Relaxed point defects in Al17O21N3 (P1)

Each is one defect in a periodic cell, named by the atoms that it adds and removes. Nearby atoms may have rearranged, and its site needn't be the most stable one. Unless it was free, the lattice is the bulk crystal's, which may come from another functional.

Ni in place of one Al atom (Al33N6NiO42, atomic moments summing to 1 μB), relaxed in r2SCAN:
82
Lattice="2.8381 -3.8657 -8.3717 5.5998 -7.9232 0.0009 -5.7124 -7.9225 -0.0019" pbc="T T T"
O 2.801 -17.75 -8.354
O 2.847 -9.827 -8.359
O 2.809 -13.749 -8.257
O 2.856 -5.821 -8.255
O -0.037 -13.632 -8.209
O 5.623 -13.623 -8.199
Al -1.409 -13.878 -7.013
Al 1.349 -13.863 -7.017
Al 4.246 -13.87 -7.003
Al -0.026 -10.882 -6.974
Al 5.623 -10.879 -6.975
Al 1.407 -5.936 -7.008
Al 2.81 -16.696 -6.889
O 1.383 -15.68 -6.851
O -1.567 -11.883 -6.943
O 1.508 -11.879 -6.929
O 4.085 -11.881 -6.929
O 7.161 -11.875 -6.9
Al 2.864 -8.776 -6.894
O 1.44 -7.753 -6.854
O 4.234 -15.679 -6.791
O 4.288 -7.764 -6.787
O -0.042 -13.837 -5.655
Al 0.01 -15.812 -5.609
O 2.822 -13.735 -5.645
Al 0.063 -7.893 -5.609
O 0.02 -5.905 -5.642
O 2.876 -5.812 -5.642
Al -2.847 -11.858 -5.499
Al 2.777 -11.86 -5.492
O -2.794 -9.917 -5.475
O 2.872 -9.915 -5.475
O -0.051 -9.818 -5.511
O 5.62 -9.836 -5.493
O -1.461 -11.758 -4.23
O 4.177 -11.766 -4.187
O 4.299 -7.957 -4.17
O -1.356 -7.944 -4.173
Al 2.78 -6.932 -4.16
N 1.231 -15.868 -4.138
Al 2.726 -14.835 -4.147
Al 0.034 -12.803 -4.125
N 1.505 -11.749 -4.141
Al -1.43 -9.853 -4.141
Al 1.398 -9.861 -4.134
Al 4.229 -9.857 -4.14
Al -4.243 -9.825 -4.11
N 1.291 -7.972 -4.14
Al 0.062 -4.896 -4.098
N 1.559 -3.822 -4.133
Al -0.072 -15.762 -2.759
O -2.82 -9.856 -2.839
O 2.847 -9.92 -2.798
O -0.059 -9.837 -2.843
O 5.6 -9.827 -2.841
Al -0.011 -7.853 -2.758
O -0.039 -13.863 -2.656
O 2.762 -13.761 -2.652
Ni -2.904 -11.836 -2.709
Al 2.715 -11.828 -2.653
O 0.013 -5.955 -2.651
O 2.808 -5.895 -2.655
O -1.444 -4.045 -1.498
O -1.464 -11.982 -1.442
O 1.358 -11.935 -1.405
Al -0.074 -10.928 -1.395
N -1.302 -7.817 -1.378
N 4.354 -7.812 -1.372
O 1.361 -4.022 -1.397
Al -0.04 -2.999 -1.397
Al 1.376 -13.765 -1.269
Al -2.803 -8.818 -1.336
Al 2.853 -8.812 -1.333
O -4.343 -7.825 -1.32
O 1.311 -7.835 -1.319
Al -1.468 -5.91 -1.286
Al 4.178 -5.901 -1.292
Al 1.439 -5.829 -1.282
Al -0.114 -15.84 -0.001
Al -0.057 -7.922 -0.004
O -2.863 -6.032 -0.041
O 2.788 -6.033 -0.04

Cr in place of one Al atom (Al33CrN6O42, charge +3, atomic moments summing to 1.8 μB), loosely relaxed in r2SCAN:
82
Lattice="2.8381 -3.8657 -8.3717 5.5998 -7.9232 0.0009 -5.7124 -7.9225 -0.0019" pbc="T T T"
O 2.799 -17.735 -8.368
O 2.852 -9.834 -8.37
O 2.804 -13.752 -8.258
Al 2.808 -11.807 -8.34
O 2.869 -5.817 -8.252
O -0.039 -13.652 -8.207
O 5.621 -13.637 -8.2
Al -1.407 -13.883 -7.009
Al 1.349 -13.867 -7.005
Al 4.246 -13.884 -7.007
Al -0.016 -10.873 -6.963
Al 5.638 -10.88 -6.974
Al 1.404 -5.942 -7.012
Al 2.799 -16.696 -6.886
O 1.373 -15.684 -6.862
O -1.553 -11.868 -6.947
O 1.509 -11.877 -6.914
O 4.101 -11.878 -6.929
O 7.172 -11.873 -6.897
Al 2.856 -8.784 -6.887
O 1.437 -7.759 -6.857
O 4.228 -15.694 -6.777
O 4.28 -7.772 -6.798
O -0.054 -13.834 -5.653
Al 0 -15.805 -5.623
O 2.82 -13.72 -5.641
Al -2.813 -11.846 -5.557
Al 0.069 -7.893 -5.622
O 0.017 -5.91 -5.641
O 2.868 -5.791 -5.629
Al 2.806 -11.855 -5.503
O 2.87 -9.929 -5.469
O 5.647 -9.854 -5.474
O -0.06 -9.817 -5.496
O -2.825 -9.928 -5.442
Al 2.73 -14.811 -4.152
O -1.515 -11.757 -4.19
O 4.169 -11.773 -4.173
Al -4.246 -9.754 -4.15
O 4.309 -7.961 -4.173
Al 2.796 -6.941 -4.185
N 1.235 -15.837 -4.136
Al -0.007 -12.825 -4.125
N 1.46 -11.737 -4.14
Al 4.233 -9.855 -4.144
Al -1.418 -9.84 -4.145
Al 1.412 -9.833 -4.143
N 1.3 -7.957 -4.145
O -1.362 -7.941 -4.13
Al -0.001 -4.945 -4.12
N 1.599 -3.9 -4.077
O 5.643 -9.859 -2.866
Al -0.076 -15.746 -2.769
O -2.842 -9.905 -2.802
O 2.849 -9.934 -2.809
O -0.073 -9.804 -2.824
Al 0.02 -7.836 -2.779
O 2.786 -13.744 -2.655
Al 2.763 -11.824 -2.651
Cr 2.7 -3.924 -2.699
O -0.065 -13.852 -2.642
O 0.028 -5.945 -2.632
O 2.8 -5.85 -2.645
O -1.51 -11.94 -1.544
O 1.361 -11.933 -1.452
O -1.41 -4.027 -1.488
Al -0.057 -10.907 -1.392
N 4.347 -7.83 -1.381
O 1.409 -4.023 -1.439
Al -0.051 -2.953 -1.379
Al -1.508 -13.845 -1.276
Al 1.384 -13.769 -1.287
Al -2.852 -8.822 -1.304
Al 2.847 -8.839 -1.332
O -4.356 -7.814 -1.33
N -1.324 -7.826 -1.339
O 1.299 -7.84 -1.321
Al -1.443 -5.862 -1.294
Al 1.437 -5.908 -1.242
O -2.827 -6.067 -0.071
Al -0.114 -15.842 -0.004
O 2.806 -6.024 -0.047

Cr in place of one Al atom (Al33CrN6O42, charge -1, atomic moments summing to 3.5 μB), relaxed in r2SCAN:
82
Lattice="2.8381 -3.8657 -8.3717 5.5998 -7.9232 0.0009 -5.7124 -7.9225 -0.0019" pbc="T T T"
Al 2.779 -11.777 -8.369
O 2.85 -9.812 -8.367
O 2.786 -17.761 -8.347
O 2.821 -13.737 -8.269
O 2.869 -5.836 -8.252
O -0.038 -13.633 -8.221
O 5.621 -13.614 -8.165
Al -1.404 -13.877 -7.006
Al 4.243 -13.868 -6.987
Al 1.354 -13.844 -7.024
Al -0.025 -10.881 -6.957
Al 5.662 -10.883 -7.007
Al 1.411 -5.936 -6.999
Al 2.803 -16.696 -6.885
O 1.404 -15.643 -6.885
O -1.562 -11.888 -6.934
O 1.505 -11.888 -6.937
O 4.095 -11.864 -6.927
O 7.185 -11.9 -6.941
Al 2.854 -8.774 -6.891
O 1.433 -7.748 -6.854
O 4.232 -15.681 -6.782
O 4.286 -7.767 -6.8
O -0.034 -13.824 -5.67
O 2.818 -13.733 -5.655
O 5.842 -9.776 -5.663
O 2.872 -5.811 -5.653
Al 0.031 -15.824 -5.629
Al 0.067 -7.894 -5.599
O 0.02 -5.921 -5.639
Al 2.772 -11.852 -5.476
O -2.754 -9.918 -5.476
O 2.758 -9.936 -5.535
O -0.061 -9.816 -5.498
Al 2.835 -3.934 -5.493
O 4.129 -11.883 -4.165
O -1.492 -11.779 -4.19
Al -4.266 -9.853 -4.164
O -1.357 -7.937 -4.162
O 4.34 -7.813 -4.183
N 1.255 -15.872 -4.142
Al 2.728 -14.82 -4.145
Al 0.019 -12.813 -4.121
N 1.484 -11.763 -4.134
Al -1.43 -9.857 -4.142
Al 1.402 -9.863 -4.092
Cr 4.221 -9.847 -4.129
N 1.301 -7.962 -4.127
Al 2.783 -6.901 -4.149
Al 0.077 -4.881 -4.117
N 1.552 -3.828 -4.148
Al -0.066 -15.775 -2.774
O -2.802 -9.92 -2.808
O -0.093 -9.83 -2.838
O 5.716 -9.803 -2.765
Al -0.014 -7.848 -2.756
O 2.817 -5.831 -2.659
Al 2.776 -3.898 -2.663
O -0.036 -13.87 -2.643
O 2.758 -13.767 -2.631
Al 2.697 -11.818 -2.63
O 2.598 -9.964 -2.618
O 0.024 -5.945 -2.648
O -1.487 -11.969 -1.504
O -1.427 -4.039 -1.485
O 1.335 -11.977 -1.373
Al -0.069 -10.935 -1.4
N -1.303 -7.806 -1.375
N 4.347 -7.83 -1.385
O 1.421 -4.021 -1.407
Al -0.007 -3.01 -1.39
Al 1.375 -13.784 -1.257
Al -2.8 -8.815 -1.347
Al 2.826 -8.815 -1.301
O -4.334 -7.816 -1.31
O 1.302 -7.802 -1.305
Al -1.468 -5.901 -1.285
Al 4.195 -5.913 -1.305
Al 1.433 -5.843 -1.281
O 2.797 -6.04 -0.077
O -2.857 -6.033 -0.025
Al -0.001 -0.014 -0.011

Cr in place of one Al atom (Al33CrN6O42, charge -3, atomic moments summing to 3.2 μB), loosely relaxed in r2SCAN:
82
Lattice="2.8381 -3.8657 -8.3717 5.5998 -7.9232 0.0009 -5.7124 -7.9225 -0.0019" pbc="T T T"
O 2.804 -17.721 -8.365
O 2.86 -5.804 -8.36
O 5.618 -13.594 -8.253
Al 2.778 -11.763 -8.344
O 5.63 -9.901 -8.308
O 2.846 -9.806 -8.286
O 2.808 -13.751 -8.246
O -0.021 -13.626 -8.218
Al 4.297 -5.954 -7.065
Al 1.422 -5.93 -7.052
Al 1.346 -13.862 -6.993
Al 4.252 -13.867 -7.026
O -1.549 -11.819 -7.007
O 7.16 -11.84 -6.958
Al -0.026 -10.869 -7
Al 2.792 -16.697 -6.882
O 1.498 -11.88 -6.929
O 4.065 -11.893 -6.919
Al 5.614 -10.924 -6.915
O 1.4 -7.755 -6.908
O 1.369 -15.68 -6.848
O 4.21 -15.687 -6.812
Al 2.851 -8.724 -6.794
O 4.31 -7.762 -6.827
O 2.921 -5.693 -5.93
O -0.029 -5.935 -5.756
O -0.044 -13.836 -5.674
O 2.791 -13.741 -5.653
Al -0.023 -15.831 -5.583
Al 0.06 -7.9 -5.615
Al 2.78 -11.866 -5.453
O -2.792 -9.898 -5.482
O -0.116 -9.855 -5.543
O 2.833 -9.934 -5.473
O 5.631 -9.85 -5.501
Al 2.836 -3.932 -5.503
O -1.494 -11.756 -4.194
O 4.439 -8.087 -4.196
O -1.424 -7.953 -4.151
Cr 2.659 -6.82 -4.196
N 1.264 -15.877 -4.134
Al 2.722 -14.815 -4.149
Al -0.033 -12.826 -4.132
N 1.445 -11.781 -4.145
O 4.051 -11.717 -4.142
Al -1.44 -9.853 -4.141
Al 1.363 -9.907 -4.115
Al 4.228 -9.894 -4.136
Al -4.269 -9.842 -4.124
N 1.129 -8.129 -4.127
Al 0.71 -5.339 -4.122
N 1.595 -3.749 -4.117
Al -0.103 -15.767 -2.795
O -2.805 -9.899 -2.778
O -0.116 -9.883 -2.803
O 2.815 -9.923 -2.782
O 5.615 -9.834 -2.826
O 2.763 -13.764 -2.651
Al 2.762 -11.832 -2.706
Al -0.019 -7.86 -2.732
O -0.031 -13.857 -2.647
Al 2.773 -3.885 -2.598
O 0.005 -5.954 -2.52
O 2.813 -5.703 -2.396
O -1.46 -4.039 -1.464
O -1.464 -11.925 -1.425
O 1.382 -11.935 -1.414
Al -0.047 -10.936 -1.375
Al 2.849 -8.76 -1.39
N 4.36 -7.78 -1.379
Al -0.049 -3.022 -1.441
Al 1.38 -13.758 -1.297
Al -2.802 -8.801 -1.337
O -4.333 -7.808 -1.335
N -1.306 -7.81 -1.344
O 1.3 -7.821 -1.27
Al -1.446 -5.887 -1.285
O 1.4 -3.959 -1.336
Al 4.171 -5.882 -1.233
Al 1.445 -5.799 -1.181
O -2.858 -6.016 -0.062
Al -0.112 -15.841 -0.022

Cr in place of one Al atom (Al33CrN6O42, charge -2, atomic moments summing to 3.9 μB), loosely relaxed in r2SCAN:
82
Lattice="2.8381 -3.8657 -8.3717 5.5998 -7.9232 0.0009 -5.7124 -7.9225 -0.0019" pbc="T T T"
O 2.805 -17.725 -8.357
Al 2.781 -11.777 -8.362
O 5.625 -9.885 -8.326
O 2.842 -9.809 -8.313
O 2.855 -5.797 -8.337
O 2.812 -13.751 -8.246
O -0.031 -13.624 -8.212
O 5.619 -13.594 -8.241
Al 1.343 -13.867 -7.005
Al 4.26 -13.866 -7.017
O -1.554 -11.838 -6.989
O 7.157 -11.835 -6.961
Al -0.027 -10.883 -6.999
Al 1.423 -5.922 -7.043
Al 4.283 -5.947 -7.032
Al 2.804 -16.699 -6.874
O 1.508 -11.882 -6.931
O 4.077 -11.896 -6.922
Al 5.621 -10.909 -6.946
O 1.409 -7.753 -6.901
O 1.38 -15.681 -6.845
O 4.225 -15.679 -6.799
Al 2.856 -8.737 -6.809
O 4.304 -7.76 -6.809
O 2.866 -5.706 -5.892
O -0.036 -13.834 -5.67
O 0.005 -5.911 -5.685
Al -0.006 -15.834 -5.584
O 2.813 -13.743 -5.646
Al 0.066 -7.91 -5.617
Al 2.779 -11.876 -5.477
O 2.875 -9.955 -5.465
O -2.795 -9.915 -5.474
O -0.097 -9.862 -5.54
O 5.643 -9.87 -5.501
Al 2.832 -3.945 -5.506
O -1.494 -11.758 -4.194
O 4.191 -11.81 -4.183
N 1.15 -8.086 -4.15
O 4.462 -8.1 -4.197
O -1.418 -7.965 -4.156
N 1.271 -15.896 -4.131
Al 2.719 -14.834 -4.146
Al -0.022 -12.823 -4.126
N 1.486 -11.777 -4.139
Al -4.254 -9.865 -4.128
Al -1.432 -9.864 -4.141
Al 1.376 -9.884 -4.123
Al 4.255 -9.89 -4.138
Cr 2.773 -6.834 -4.112
Al 0.169 -4.948 -4.119
N 1.579 -3.82 -4.128
Al -0.084 -15.769 -2.79
O 2.854 -9.951 -2.799
O -2.813 -9.92 -2.786
O -0.093 -9.881 -2.814
O 5.625 -9.865 -2.83
Al -0.015 -7.853 -2.762
O 2.767 -13.763 -2.652
Al 2.724 -11.839 -2.661
O -0.017 -13.857 -2.641
O 0 -5.941 -2.611
Al 2.763 -3.893 -2.599
O 2.792 -5.693 -2.406
O -1.45 -4.049 -1.488
O -1.469 -11.926 -1.433
O 1.375 -11.937 -1.397
Al -0.056 -10.933 -1.375
Al 2.854 -8.758 -1.398
N -1.301 -7.813 -1.366
N 4.366 -7.781 -1.382
Al -0.051 -3.005 -1.404
Al 1.374 -13.768 -1.284
Al -2.802 -8.811 -1.34
O -4.331 -7.815 -1.332
O 1.3 -7.812 -1.29
Al -1.453 -5.901 -1.285
O 1.383 -3.962 -1.344
Al 4.168 -5.878 -1.243
Al 1.441 -5.796 -1.198
O -2.857 -6.025 -0.059
Al -0.113 -15.837 -0.016

Cr in place of one Al atom (Al33CrN6O42, atomic moments summing to 2.7 μB), relaxed in r2SCAN:
82
Lattice="2.8381 -3.8657 -8.3717 5.5998 -7.9232 0.0009 -5.7124 -7.9225 -0.0019" pbc="T T T"
O 2.852 -9.827 -8.354
O 2.815 -17.761 -8.345
O 2.815 -13.743 -8.254
O 2.861 -5.826 -8.26
O -0.037 -13.63 -8.21
O 5.62 -13.629 -8.204
Al -1.411 -13.872 -7.009
Al 1.349 -13.863 -7.018
Al 4.246 -13.87 -7.002
Al -0.029 -10.883 -6.974
Al 5.624 -10.883 -6.968
Al 1.404 -5.937 -7.013
Al 2.807 -16.694 -6.891
O -1.569 -11.885 -6.934
O 1.507 -11.879 -6.931
O 4.084 -11.881 -6.928
O 7.162 -11.879 -6.933
Al 2.863 -8.774 -6.889
O 1.437 -7.754 -6.856
O 1.38 -15.677 -6.849
O 4.231 -15.68 -6.793
O 4.284 -7.756 -6.789
O -0.045 -13.833 -5.653
O 0.011 -5.915 -5.651
Al 0.004 -15.809 -5.61
O 2.816 -13.735 -5.646
Al 0.062 -7.891 -5.61
O 2.871 -5.812 -5.643
Al 2.77 -11.86 -5.492
O -2.793 -9.912 -5.476
O 2.862 -9.913 -5.473
O -0.057 -9.821 -5.51
O 5.596 -9.815 -5.509
Al 2.828 -3.932 -5.505
O -1.484 -11.759 -4.203
O 4.157 -11.766 -4.185
O 4.292 -7.952 -4.168
O -1.36 -7.942 -4.172
Al 2.776 -6.926 -4.157
N 1.519 -3.812 -4.18
N 1.23 -15.875 -4.142
Al 2.72 -14.834 -4.149
Al 0.03 -12.801 -4.121
N 1.497 -11.747 -4.142
Al 1.392 -9.86 -4.131
Al 4.225 -9.855 -4.143
Al -4.266 -9.84 -4.136
Al -1.429 -9.842 -4.146
N 1.29 -7.97 -4.139
Al 0.06 -4.881 -4.121
Al -0.069 -15.764 -2.763
O -2.823 -9.854 -2.829
O 2.845 -9.917 -2.802
O -0.06 -9.836 -2.838
O 5.596 -9.83 -2.841
Al -0.011 -7.848 -2.761
O -0.033 -13.866 -2.655
O 2.767 -13.764 -2.653
Cr -2.903 -11.832 -2.686
Al 2.725 -11.829 -2.662
O 0.02 -5.947 -2.658
O 2.816 -5.891 -2.638
O -1.435 -4.049 -1.5
O -1.408 -11.996 -1.402
O 1.386 -11.937 -1.403
Al -0.041 -10.928 -1.384
N -1.296 -7.813 -1.379
N 4.361 -7.817 -1.376
O 1.376 -4.027 -1.384
Al -0.036 -3.002 -1.399
Al -1.509 -13.835 -1.27
Al 1.382 -13.765 -1.268
Al -2.798 -8.806 -1.331
Al 2.859 -8.815 -1.334
O -4.338 -7.825 -1.321
O 1.317 -7.834 -1.319
Al -1.46 -5.909 -1.289
Al 1.433 -5.851 -1.268
Al -5.709 -7.924 -0.006
Al -0.056 -7.923 -0.003
O -2.856 -6.036 -0.042
O 2.794 -6.038 -0.038

Cr in place of one Al atom (Al33CrN6O42, charge +1, atomic moments summing to 1.8 μB), loosely relaxed in r2SCAN:
82
Lattice="2.8381 -3.8657 -8.3717 5.5998 -7.9232 0.0009 -5.7124 -7.9225 -0.0019" pbc="T T T"
O 2.794 -17.747 -8.357
Al 2.777 -11.796 -8.37
O 2.859 -9.818 -8.361
O 2.807 -13.753 -8.261
O 2.864 -5.824 -8.254
O -0.038 -13.637 -8.215
O 5.624 -13.631 -8.2
Al -1.406 -13.873 -7.007
Al 1.35 -13.859 -7.013
Al 4.245 -13.875 -7.005
Al -0.02 -10.876 -6.971
Al 5.623 -10.882 -6.976
Al 1.404 -5.94 -7.007
Al 2.807 -16.691 -6.889
O 1.376 -15.679 -6.867
O -1.563 -11.878 -6.936
O 1.508 -11.879 -6.932
O 4.086 -11.881 -6.935
O 7.165 -11.874 -6.909
Al 2.863 -8.777 -6.885
O 1.441 -7.755 -6.853
O 4.233 -15.684 -6.788
O 4.286 -7.76 -6.797
O -0.048 -13.83 -5.655
Al 0.006 -15.805 -5.616
O 2.82 -13.735 -5.65
Al 0.065 -7.895 -5.612
O 0.018 -5.912 -5.647
O 2.871 -5.801 -5.634
Al 2.776 -11.861 -5.494
Al -2.848 -11.847 -5.522
O -2.801 -9.917 -5.466
O 2.872 -9.917 -5.474
O -0.058 -9.823 -5.503
O 5.624 -9.834 -5.496
O -1.502 -11.759 -4.185
O 4.183 -11.771 -4.19
O 4.299 -7.957 -4.17
O -1.362 -7.944 -4.166
Al 2.779 -6.935 -4.165
N 1.232 -15.862 -4.143
Al 2.724 -14.825 -4.149
Al 0.031 -12.804 -4.122
N 1.501 -11.75 -4.142
Al 1.401 -9.862 -4.133
Al 4.228 -9.862 -4.144
Al -4.251 -9.809 -4.147
Al -1.423 -9.84 -4.145
N 1.291 -7.972 -4.136
Al 0.053 -4.913 -4.12
N 1.57 -3.838 -4.12
O 5.618 -9.845 -2.854
Al -0.068 -15.758 -2.766
O -2.836 -9.875 -2.813
O 2.852 -9.927 -2.8
O -0.063 -9.835 -2.843
Al -0.013 -7.852 -2.761
O 2.767 -13.758 -2.65
Al 2.719 -11.831 -2.657
Cr 2.744 -3.902 -2.656
O -0.052 -13.859 -2.648
O 0.033 -5.942 -2.644
O 2.8 -5.87 -2.64
O -1.467 -11.978 -1.5
O -1.426 -4.046 -1.498
O 1.363 -11.935 -1.405
Al -0.049 -10.914 -1.396
N -1.295 -7.808 -1.379
N 4.357 -7.829 -1.378
O 1.403 -4.011 -1.413
Al -0.058 -2.974 -1.39
Al 1.382 -13.762 -1.265
Al -2.802 -8.79 -1.32
Al 2.855 -8.828 -1.333
O -4.345 -7.818 -1.321
O 1.316 -7.839 -1.316
Al -1.468 -5.906 -1.282
Al 1.428 -5.893 -1.262
Al 4.197 -5.934 -1.28
Al -5.711 -7.922 -0.004
O -2.86 -6.031 -0.039
O 2.796 -6.027 -0.045

Cr in place of one Al atom (Al33CrN6O42, charge +2, atomic moments summing to 1 μB), loosely relaxed in r2SCAN:
82
Lattice="2.8381 -3.8657 -8.3717 5.5998 -7.9232 0.0009 -5.7124 -7.9225 -0.0019" pbc="T T T"
O 2.781 -17.739 -8.357
Al 2.778 -11.798 -8.367
O 2.86 -9.816 -8.362
O 2.804 -13.752 -8.262
O 2.866 -5.822 -8.254
O -0.036 -13.642 -8.219
O 5.626 -13.633 -8.197
Al -1.4 -13.879 -7.015
Al 1.351 -13.859 -7.011
Al 4.243 -13.879 -7.009
Al -0.013 -10.871 -6.973
Al 5.626 -10.884 -6.978
Al 1.403 -5.942 -7.007
Al 2.804 -16.691 -6.884
O 1.374 -15.681 -6.862
O -1.556 -11.875 -6.947
O 1.508 -11.879 -6.935
O 4.089 -11.879 -6.937
O 7.17 -11.874 -6.897
Al 2.861 -8.78 -6.884
O 4.23 -15.688 -6.781
O 1.442 -7.755 -6.845
O 4.286 -7.764 -6.797
O -0.049 -13.832 -5.655
Al 0.003 -15.8 -5.619
O 2.824 -13.731 -5.65
Al -2.813 -11.851 -5.552
Al 0.063 -7.901 -5.614
O 0.02 -5.912 -5.641
O 2.869 -5.796 -5.63
Al 2.776 -11.859 -5.5
O 2.878 -9.917 -5.47
O 5.651 -9.85 -5.481
O -0.06 -9.824 -5.503
O -2.823 -9.931 -5.442
O -1.506 -11.758 -4.196
O 4.184 -11.77 -4.19
O 4.311 -7.96 -4.171
O -1.365 -7.947 -4.157
Al 2.791 -6.944 -4.178
N 1.238 -15.836 -4.135
Al 2.734 -14.808 -4.146
Al 0.034 -12.803 -4.124
N 1.502 -11.748 -4.142
Al 1.407 -9.862 -4.134
Al 4.233 -9.864 -4.143
Al -4.247 -9.756 -4.149
Al -1.407 -9.843 -4.146
N 1.297 -7.969 -4.135
Al 0.001 -4.944 -4.117
N 1.6 -3.897 -4.082
O 5.643 -9.859 -2.862
Al -0.068 -15.741 -2.764
O -2.839 -9.901 -2.807
O 2.86 -9.928 -2.802
O -0.062 -9.833 -2.842
Al -0.013 -7.864 -2.761
Cr 2.706 -3.914 -2.698
O -0.064 -13.847 -2.643
O 2.769 -13.751 -2.643
Al 2.714 -11.829 -2.65
O 0.039 -5.947 -2.64
O 2.801 -5.851 -2.644
O -1.512 -11.943 -1.537
O -1.424 -4.043 -1.496
O 1.351 -11.932 -1.404
Al -0.057 -10.907 -1.397
N -1.299 -7.805 -1.378
N 4.35 -7.83 -1.381
O 1.407 -4.02 -1.443
Al -0.066 -2.967 -1.384
Al 1.38 -13.755 -1.258
Al -2.807 -8.786 -1.312
Al 2.85 -8.837 -1.332
O -4.349 -7.814 -1.325
O 1.317 -7.838 -1.318
Al -1.472 -5.9 -1.269
Al 1.425 -5.914 -1.25
Al 4.203 -5.924 -1.279
Al -0.111 -15.842 -0.006
O -2.862 -6.026 -0.038
O 2.803 -6.023 -0.049
